Relaxed structures from a DFT study of the etch step *AlF + *N + HF(g) + H2O(g) → *AlF-F + *N-H + H2O(g) (HF splitting its H-F bond over AlF and N, with H2O as the proton's relay) on AlN(0001), with three F for every four top Al atoms

They can include metastable forms, forms that only their symmetry keeps from distorting, and reference structures, such as a clean host or a free molecule. Many lattices were held, and may come from another functional. Learned potentials proposed many of the starting structures, and made any amorphous part.

A slab (48 Al, 10 F, 10 H and 48 N atoms), relaxed in r2SCAN+rVV10 with the first 57 atoms held:
116
Lattice="10.7517 0 0 -5.3759 9.3113 0 0 0 25" pbc="T T F"
H 1.787 0.009 6
H -0.885 1.552 6
H 1.787 3.095 6
H 7.163 3.113 6
H 4.49 4.656 6
H 1.787 6.216 6
H 7.163 6.198 6
H -0.885 7.759 6
H 1.787 9.302 6
N 7.169 0.002 7.022
N 4.48 1.552 7.022
N 9.854 1.552 7.023
N 1.793 3.105 7.023
N 7.169 3.102 7.022
N -0.896 4.656 7.022
N 4.478 4.656 7.023
N -3.583 6.209 7.022
N 1.793 6.206 7.023
N -0.898 7.759 7.023
N 4.48 7.759 7.022
N -3.583 9.309 7.023
Al 3.621 0.064 7.586
Al 0.896 1.552 7.617
Al 6.198 1.552 7.586
Al 3.621 3.04 7.586
Al -1.755 3.167 7.586
Al 0.823 4.656 7.586
Al 6.272 4.656 7.617
Al -1.755 6.144 7.586
Al 3.621 6.271 7.586
Al 0.896 7.759 7.617
Al 6.198 7.759 7.586
Al 3.621 9.248 7.586
N 3.584 0 9.481
N 8.96 0 9.481
N 0.896 1.552 9.481
N 6.272 1.552 9.481
N -1.792 3.104 9.481
N 3.584 3.104 9.481
N 0.896 4.656 9.481
N 6.272 4.656 9.481
N -1.792 6.207 9.481
N 3.584 6.207 9.481
N -4.48 7.759 9.481
N 0.896 7.759 9.481
Al 1.792 0 10.069
Al 7.168 0 10.069
Al -0.896 1.552 10.069
Al 4.48 1.552 10.069
Al 1.792 3.104 10.069
Al 7.168 3.104 10.069
Al -0.896 4.656 10.069
Al 4.48 4.656 10.069
Al -3.584 6.207 10.069
Al 1.792 6.207 10.069
Al -0.896 7.759 10.069
Al 4.48 7.759 10.069
N 4.481 1.549 11.909
N 1.793 3.073 11.927
N 7.131 3.112 11.94
N -0.902 4.637 11.91
N 4.46 4.688 11.936
N -0.856 7.753 11.913
N -0.891 1.579 11.977
N -3.578 6.224 11.957
N 1.795 6.202 11.975
N 4.488 7.766 12.05
N -3.602 9.291 11.978
N 1.81 9.307 11.966
Al 6.252 1.542 12.539
Al 3.593 3.111 12.502
Al 0.88 4.619 12.528
Al 6.239 4.684 12.541
Al -1.752 6.198 12.506
Al -1.772 9.293 12.476
Al 8.973 0.035 12.604
Al 0.909 1.547 12.599
Al 8.914 3.143 12.564
Al 0.911 7.755 12.595
Al 3.57 6.204 12.68
Al -4.464 7.741 12.684
N 3.61 3.073 14.331
N -1.657 6.186 14.329
N -1.717 9.267 14.297
N 6.191 1.536 14.417
N 8.791 3.216 14.44
N 0.854 4.53 14.36
N 6.204 4.738 14.386
N 8.886 0.324 14.509
N 0.933 1.537 14.528
N 0.917 7.765 14.506
N 3.503 6.137 14.611
N -4.329 7.681 14.708
Al 4.38 1.537 14.962
Al -0.852 1.864 15.026
Al 1.893 3.15 15.047
Al 6.958 3.152 14.958
Al -3.348 6.036 15.019
Al -0.918 7.731 15.015
Al 1.985 0.046 15.085
Al 7.093 0.056 15.093
Al 1.621 6.092 15.056
H 3.985 8.955 15.093
Al -0.887 4.677 15.221
Al 4.449 4.49 15.265
Al 4.817 7.101 15.548
F 2.95 1.257 16.275
F 5.495 3.173 16.269
F 0.264 5.856 16.341
F -0.395 3.018 16.372
F 2.65 4.11 16.394
F -2.61 5.038 16.353
F -1.748 7.874 16.514
F 5.094 5.694 16.592
F 4.415 8.28 16.672
F 6.996 0.173 16.758

A slab (48 Al, 10 F, 10 H and 48 N atoms), relaxed in r2SCAN+rVV10 with the first 57 atoms held:
116
Lattice="10.7517 0 0 -5.3759 9.3113 0 0 0 25" pbc="T T F"
H 1.787 0.009 6
H -0.886 1.552 6
H 1.787 3.095 6
H 7.163 3.113 6
H 4.49 4.656 6
H 1.787 6.216 6
H 7.163 6.198 6
H -0.886 7.759 6
H 1.787 9.302 6
N 7.169 0.002 7.022
N 4.48 1.552 7.022
N 9.854 1.552 7.023
N 1.793 3.105 7.023
N 7.169 3.102 7.022
N -0.896 4.656 7.022
N 4.478 4.656 7.023
N -3.583 6.209 7.022
N 1.793 6.206 7.023
N -0.898 7.759 7.023
N 4.48 7.759 7.022
N -3.583 9.309 7.023
Al 3.621 0.064 7.586
Al 0.896 1.552 7.617
Al 6.198 1.552 7.586
Al 3.621 3.04 7.586
Al -1.755 3.167 7.586
Al 0.823 4.656 7.586
Al 6.272 4.656 7.617
Al -1.755 6.144 7.586
Al 3.621 6.271 7.586
Al 0.896 7.759 7.617
Al 6.198 7.759 7.586
Al 3.621 9.248 7.586
N 3.584 0 9.481
N 8.96 0 9.481
N 0.896 1.552 9.481
N 6.272 1.552 9.481
N -1.792 3.104 9.481
N 3.584 3.104 9.481
N 0.896 4.656 9.481
N 6.272 4.656 9.481
N -1.792 6.208 9.481
N 3.584 6.208 9.481
N -4.48 7.759 9.481
N 0.896 7.759 9.481
Al 1.792 0 10.069
Al 7.168 0 10.069
Al -0.896 1.552 10.069
Al 4.48 1.552 10.069
Al 1.792 3.104 10.069
Al 7.168 3.104 10.069
Al -0.896 4.656 10.069
Al 4.48 4.656 10.069
Al -3.584 6.208 10.069
Al 1.792 6.208 10.069
Al -0.896 7.759 10.069
Al 4.48 7.759 10.069
N 4.511 1.544 11.924
N 1.792 3.082 11.909
N 7.129 3.113 11.939
N -0.924 4.64 11.904
N 4.448 4.674 11.916
N -3.578 6.235 11.941
N -0.858 7.746 11.935
N 7.202 0.004 12.033
N -0.886 1.56 11.995
N 1.773 6.212 11.954
N 4.482 7.751 12.044
N -3.586 9.306 11.95
Al 3.585 3.091 12.473
Al 8.914 3.126 12.549
Al 0.864 4.624 12.48
Al 6.238 4.694 12.484
Al -1.771 6.195 12.527
Al -1.773 9.299 12.498
Al 0.932 1.547 12.6
Al 6.276 1.562 12.622
Al 3.545 6.189 12.6
Al 0.907 7.758 12.636
Al 9.007 0.013 12.689
Al -4.455 7.77 12.66
N 3.584 3.057 14.301
N 0.788 4.524 14.289
N 6.158 4.783 14.308
N -1.683 9.294 14.316
N 8.801 3.18 14.412
N -1.737 6.164 14.38
N 0.983 1.569 14.492
N 3.35 5.952 14.52
N 6.263 1.604 14.569
N 0.915 7.745 14.577
N -4.302 7.79 14.581
N 9.087 0.138 14.675
Al 4.407 1.554 14.978
Al -0.813 1.839 15.008
Al 1.853 3.168 14.992
Al 4.459 4.49 15.031
Al -3.49 6.127 14.973
H 3.724 6.747 15.024
Al -0.963 7.732 15.026
Al 7.025 3.307 15.06
Al -0.894 4.624 15.129
Al 1.514 6.002 15.11
Al 7.206 0.032 15.173
Al 2.063 0.094 15.268
Al 4.998 8.387 15.57
F 3.149 1.337 16.324
F -0.432 3.031 16.347
F 5.306 3.551 16.328
F 7.732 4.827 16.277
F 0.109 5.798 16.331
F 2.33 4.162 16.374
F -2.009 7.923 16.44
F 0.731 0.023 16.609
F 4.366 7.277 16.656
F 7.137 0.086 16.845

A slab (48 Al, 10 F, 10 H and 48 N atoms), relaxed in r2SCAN+rVV10 with the first 57 atoms held:
116
Lattice="10.7517 0 0 -5.3759 9.3113 0 0 0 25" pbc="T T F"
H 1.787 0.009 6
H -0.885 1.552 6
H 1.787 3.095 6
H 7.163 3.113 6
H 4.49 4.656 6
H 1.787 6.216 6
H 7.163 6.198 6
H -0.885 7.759 6
H 1.787 9.302 6
N 7.169 0.002 7.022
N 4.48 1.552 7.022
N 9.854 1.552 7.023
N 1.793 3.105 7.023
N 7.169 3.102 7.022
N -0.896 4.656 7.022
N 4.478 4.656 7.023
N -3.583 6.209 7.022
N 1.793 6.206 7.023
N -0.898 7.759 7.023
N 4.48 7.759 7.022
N -3.583 9.309 7.023
Al 3.621 0.064 7.586
Al 0.896 1.552 7.617
Al 6.198 1.552 7.586
Al 3.621 3.04 7.586
Al -1.755 3.167 7.586
Al 0.823 4.656 7.586
Al 6.272 4.656 7.617
Al -1.755 6.144 7.586
Al 3.621 6.271 7.586
Al 0.896 7.759 7.617
Al 6.198 7.759 7.586
Al 3.621 9.248 7.586
N 3.584 0 9.481
N 8.96 0 9.481
N 0.896 1.552 9.481
N 6.272 1.552 9.481
N -1.792 3.104 9.481
N 3.584 3.104 9.481
N 0.896 4.656 9.481
N 6.272 4.656 9.481
N -1.792 6.207 9.481
N 3.584 6.207 9.481
N -4.48 7.759 9.481
N 0.896 7.759 9.481
Al 1.792 0 10.069
Al 7.168 0 10.069
Al -0.896 1.552 10.069
Al 4.48 1.552 10.069
Al 1.792 3.104 10.069
Al 7.168 3.104 10.069
Al -0.896 4.656 10.069
Al 4.48 4.656 10.069
Al -3.584 6.207 10.069
Al 1.792 6.207 10.069
Al -0.896 7.759 10.069
Al 4.48 7.759 10.069
N 1.783 0.025 11.944
N 4.479 1.522 11.897
N 1.788 3.113 11.908
N 1.806 9.282 11.935
N 9.825 1.574 11.955
N 7.154 3.123 11.951
N -0.879 4.644 11.987
N 4.497 4.667 11.952
N 1.802 6.212 11.967
N 7.145 6.199 12.004
N -0.896 7.735 11.961
N 4.5 7.769 11.961
Al 3.59 3.086 12.448
Al 6.274 1.542 12.478
Al 0.871 1.596 12.532
Al -1.791 9.297 12.53
Al 8.971 0.003 12.566
Al 8.914 3.118 12.627
Al 0.938 4.647 12.577
Al -1.81 6.186 12.598
Al 3.603 6.218 12.577
Al -4.466 7.788 12.577
Al 0.895 7.754 12.596
Al 6.258 4.63 12.692
N 3.616 3.022 14.249
N 6.209 1.417 14.28
N 0.836 1.689 14.372
N -1.797 9.283 14.408
N 8.989 0.014 14.458
N 1.07 4.627 14.505
N -1.756 6.105 14.473
N 3.636 6.23 14.464
N 0.897 7.756 14.499
N -4.472 8.003 14.504
N 8.874 3.208 14.555
N 6.192 4.483 14.63
H -3.923 7.209 14.842
Al 4.467 1.531 14.888
Al 7.194 0.021 14.961
Al 1.844 0.272 14.998
Al -0.652 4.62 14.99
Al 4.344 4.571 15.02
Al -0.921 1.621 15.084
Al 1.989 3.06 15.125
Al 1.863 6.24 15.144
Al -0.941 7.719 15.08
Al 4.495 7.785 15.115
Al 7.822 4.913 15.433
Al 6.785 2.656 15.523
F 2.433 1.525 16.26
F 3.097 4.202 16.316
F 7.435 1.113 16.402
F 5.148 2.309 16.375
F -1.329 4.855 16.578
F -0.565 1.705 16.714
F -1.177 7.913 16.72
F 7.284 3.807 16.786
F 1.678 6.444 16.781
F 4.606 7.677 16.768
